Relaxed structures from a DFT study of EtSH adsorbed on a free sheet of graphene

They can include metastable forms and reference structures, such as a clean host or a free molecule. Learned potentials proposed many of the starting structures, and made any amorphous part.

A slab (C52H6S), relaxed in r2SCAN+rVV10 with the first atom held:
59
Lattice="12.2736 0 0 -6.1368 10.6293 0 0 0 21" pbc="T T F"
C 0 0 5.001
C 2.454 -0.001 5.019
C 4.909 -0.001 5.039
C 7.364 -0.001 5.038
C 9.818 0 5.019
C -0.001 1.417 5.006
C 2.454 1.417 5.024
C 4.909 1.417 5.04
C 7.364 1.417 5.037
C 9.819 1.417 5.017
C -1.228 2.126 5.013
C 1.227 2.126 5.019
C 3.682 2.125 5.036
C 6.136 2.125 5.041
C 8.591 2.126 5.031
C -1.228 3.542 5.027
C 1.227 3.543 5.033
C 3.682 3.542 5.04
C 6.137 3.542 5.042
C 8.591 3.542 5.036
C -2.455 4.251 5.035
C -0.001 4.251 5.034
C 2.454 4.251 5.04
C 4.909 4.251 5.043
C 7.364 4.251 5.04
C -2.455 5.668 5.04
C 0 5.668 5.042
C 2.454 5.668 5.043
C 4.909 5.668 5.04
C 7.364 5.668 5.038
C -3.682 6.377 5.037
C -1.228 6.377 5.042
C 1.227 6.377 5.044
C 3.682 6.377 5.04
C 6.136 6.377 5.035
C -3.682 7.794 5.031
C -1.228 7.794 5.043
C 1.227 7.794 5.043
C 3.682 7.794 5.034
C 6.137 7.794 5.022
C -4.91 8.503 5.017
C -2.455 8.503 5.036
C 0 8.503 5.044
C 2.454 8.503 5.037
C 4.909 8.502 5.021
C -4.91 9.92 5.008
C -2.455 9.92 5.033
C 0 9.92 5.042
C 2.454 9.92 5.032
C 4.909 9.92 5.011
H 1.173 0.707 7.545
H 10.766 0.523 7.626
H 6.161 9.074 7.689
H -4.476 9.034 8.352
C 0.714 0.34 8.464
C 6.797 9.454 8.491
S 11.36 1.133 8.667
H 1.305 0.727 9.297
H 6.395 9.093 9.438

A slab (C52H6S), relaxed in r2SCAN+rVV10 with the first atom held:
59
Lattice="12.2736 0 0 -6.1368 10.6293 0 0 0 21" pbc="T T F"
C 0 0 5.001
C 2.455 0 5.015
C 4.91 0 5.022
C 7.365 0 5.018
C 9.819 0 5.006
C 0 1.417 4.998
C 2.455 1.417 5.015
C 4.91 1.417 5.022
C 7.365 1.417 5.015
C 9.819 1.417 4.997
C -1.227 2.125 4.992
C 1.227 2.125 5.008
C 3.682 2.126 5.021
C 6.137 2.126 5.019
C 8.592 2.125 5.004
C -1.227 3.542 4.992
C 1.228 3.542 5.01
C 3.682 3.543 5.021
C 6.137 3.543 5.017
C 8.592 3.542 5.001
C -2.455 4.251 4.994
C 0 4.251 5.002
C 2.455 4.251 5.018
C 4.91 4.251 5.021
C 7.365 4.251 5.008
C -2.455 5.668 4.997
C 0 5.669 5.007
C 2.455 5.669 5.019
C 4.91 5.669 5.019
C 7.364 5.669 5.008
C -3.682 6.377 5.004
C -1.227 6.377 5.005
C 1.228 6.377 5.017
C 3.682 6.377 5.021
C 6.137 6.377 5.015
C -3.682 7.795 5.011
C -1.227 7.795 5.015
C 1.228 7.795 5.019
C 3.682 7.795 5.018
C 6.137 7.795 5.014
C -4.909 8.503 5.012
C -2.455 8.503 5.016
C 0 8.503 5.02
C 2.455 8.504 5.019
C 4.91 8.504 5.014
C -4.909 9.921 5.009
C -2.455 9.921 5.019
C 0 9.921 5.022
C 2.455 9.921 5.015
C 4.91 9.921 5.006
H -1.2 5.004 7.526
H 8.547 4.974 7.649
S 10.536 2.904 8.404
C -1.731 4.727 8.438
H -3.05 6.433 8.392
C 9.158 5.344 8.472
H -1.119 5.06 9.278
H 8.645 5.103 9.405
H 9.982 2.728 9.616

A slab (C52H6S), relaxed in r2SCAN+rVV10 with the first atom held:
59
Lattice="12.2736 0 0 -6.1368 10.6293 0 0 0 21" pbc="T T F"
C 0 0 5.001
C 2.455 0 4.997
C 4.91 0 4.997
C 7.364 0 4.997
C 9.819 0 5.005
C 0 1.417 5.004
C 2.455 1.417 4.993
C 4.91 1.417 4.989
C 7.364 1.417 4.994
C 9.819 1.417 5.006
C -1.227 2.126 5.008
C 1.227 2.126 5.002
C 3.682 2.126 4.99
C 6.137 2.125 4.99
C 8.591 2.126 5.002
C -1.227 3.543 5.013
C 1.227 3.543 5.008
C 3.682 3.543 4.997
C 6.137 3.542 4.997
C 8.592 3.543 5.009
C -2.455 4.252 5.014
C 0 4.252 5.014
C 2.455 4.252 5.007
C 4.909 4.252 5
C 7.364 4.252 5.007
C -2.454 5.669 5.017
C 0 5.669 5.017
C 2.455 5.669 5.012
C 4.91 5.669 5.008
C 7.364 5.669 5.012
C -3.682 6.378 5.015
C -1.227 6.378 5.017
C 1.227 6.378 5.015
C 3.682 6.378 5.011
C 6.137 6.378 5.011
C -3.682 7.795 5.012
C -1.227 7.795 5.014
C 1.227 7.795 5.013
C 3.682 7.795 5.011
C 6.137 7.795 5.01
C -4.909 8.504 5.008
C -2.454 8.504 5.01
C 0 8.505 5.01
C 2.454 8.504 5.01
C 4.909 8.504 5.009
C -4.909 9.921 5.002
C -2.454 9.921 5.001
C 0.001 9.921 5.001
C 2.454 9.921 5.005
C 4.909 9.921 5.005
H 4.979 2.823 7.512
H 3.537 0.756 7.67
H 7.271 1.964 8.423
H 2.739 2.171 8.364
C 4.889 2.26 8.441
S 6.274 1.073 8.546
C 3.583 1.488 8.479
H 4.953 2.956 9.279
H 3.466 0.957 9.425

A slab (C52H6S), relaxed in r2SCAN+rVV10 with the first atom held:
59
Lattice="12.2736 0 0 -6.1368 10.6293 0 0 0 21" pbc="T T F"
C 0 0 5.001
C 2.455 -0.001 5.005
C 4.91 -0.001 5.011
C 7.365 -0.001 5.011
C 9.819 0 5.006
C 0 1.417 4.987
C 2.454 1.417 4.996
C 4.91 1.417 5.009
C 7.365 1.417 5.01
C 9.82 1.417 5.001
C -1.227 2.126 4.991
C 1.227 2.126 4.983
C 3.682 2.126 5.001
C 6.137 2.125 5.01
C 8.592 2.125 5.007
C -1.227 3.542 4.992
C 1.227 3.542 4.981
C 3.682 3.543 4.996
C 6.137 3.542 5.01
C 8.592 3.542 5.007
C -2.454 4.251 5.002
C 0 4.25 4.988
C 2.454 4.251 4.986
C 4.91 4.251 5.005
C 7.365 4.251 5.011
C -2.454 5.668 5.007
C 0 5.668 4.997
C 2.455 5.668 4.996
C 4.91 5.668 5.008
C 7.365 5.668 5.012
C -3.682 6.377 5.012
C -1.227 6.377 5.006
C 1.227 6.377 5
C 3.682 6.377 5.005
C 6.137 6.377 5.012
C -3.682 7.794 5.013
C -1.227 7.794 5.01
C 1.228 7.794 5.008
C 3.682 7.794 5.01
C 6.137 7.794 5.012
C -4.909 8.503 5.012
C -2.455 8.503 5.012
C 0 8.503 5.011
C 2.455 8.503 5.01
C 4.91 8.503 5.011
C -4.909 9.92 5.007
C -2.454 9.92 5.011
C 0 9.92 5.012
C 2.455 9.92 5.01
C 4.91 9.92 5.007
H 1.155 5.059 7.791
H 1.11 1.771 7.887
H 2.562 4.001 7.913
S 0.069 2.361 8.498
C 1.818 4.55 8.493
H 2.343 5.306 9.084
C 1.038 3.615 9.398
H 0.289 4.161 9.974
H 1.69 3.112 10.112

A slab (C50), relaxed in r2SCAN+rVV10 with the first atom held:
50
Lattice="12.2736 0 0 -6.1368 10.6293 0 0 0 17" pbc="T T F"
C 0 0 5.001
C 2.455 0.001 4.987
C 4.91 0.001 4.975
C 7.364 0.001 4.975
C 9.819 0 4.987
C 0 1.417 4.994
C 2.455 1.418 4.984
C 4.91 1.418 4.974
C 7.364 1.418 4.974
C 9.819 1.418 4.984
C -1.227 2.126 4.986
C 1.227 2.126 4.987
C 3.682 2.126 4.977
C 6.137 2.126 4.973
C 8.592 2.126 4.977
C -1.227 3.543 4.979
C 1.228 3.543 4.979
C 3.682 3.543 4.974
C 6.137 3.543 4.972
C 8.592 3.543 4.974
C -2.454 4.252 4.975
C 0 4.252 4.977
C 2.455 4.252 4.975
C 4.91 4.252 4.973
C 7.364 4.252 4.972
C -2.454 5.669 4.973
C 0 5.669 4.973
C 2.455 5.669 4.973
C 4.91 5.669 4.974
C 7.364 5.669 4.974
C -3.682 6.378 4.975
C -1.227 6.378 4.972
C 1.228 6.378 4.973
C 3.682 6.378 4.975
C 6.137 6.378 4.977
C -3.682 7.795 4.979
C -1.227 7.795 4.973
C 1.228 7.795 4.973
C 3.682 7.795 4.979
C 6.137 7.795 4.984
C -4.909 8.504 4.987
C -2.455 8.504 4.977
C 0 8.504 4.973
C 2.455 8.504 4.977
C 4.91 8.504 4.987
C -4.909 9.921 4.994
C -2.454 9.921 4.979
C 0 9.921 4.973
C 2.455 9.921 4.979
C 4.91 9.921 4.994
